Relaxed structures: InTiF4

One point defect at a time was put into InTiF4: Ti vacancy; In vacancy; Ti-on-In antisite. The perfect cell has 24 atoms. Its lattice was held, and the atoms relaxed.

A neutral Ti vacancy in InTiF4 (P-43m), 24-atom cell, spin-polarized, relaxed in PBEsol (Quantum ESPRESSO):
{"group": "I-43m", "cell": {"a": 10.183}, "sites": [["F", "8c", 0.231, 0.231, 0.769], ["F", "24g", 0.0978, 0.4001, 0.5999], ["In", "8c", 0.1514, 0.1514, 0.1514], ["Ti", "6b", 0, 0, 0.5]]}

A neutral In vacancy in InTiF4 (P-43m), 24-atom cell, spin-polarized, relaxed in PBEsol (Quantum ESPRESSO):
{"group": "I-43m", "cell": {"a": 10.183}, "sites": [["F", "8c", 0.1504, 0.1504, 0.1504], ["F", "24g", 0.1428, 0.3536, 0.3536], ["In", "6b", 0, 0, 0.5], ["Ti", "8c", 0.2482, 0.2482, 0.7518]]}

A neutral Ti-on-In antisite in InTiF4 (P-43m), 24-atom cell, spin-polarized, relaxed in PBEsol (Quantum ESPRESSO):
{"group": "I-43m", "cell": {"a": 10.183}, "sites": [["F", "8c", 0.1131, 0.1131, 0.1131], ["F", "24g", 0.1115, 0.3254, 0.3254], ["In", "6b", 0, 0, 0.5], ["Ti", "2a", 0, 0, 0], ["Ti", "8c", 0.2246, 0.2246, 0.2246]]}
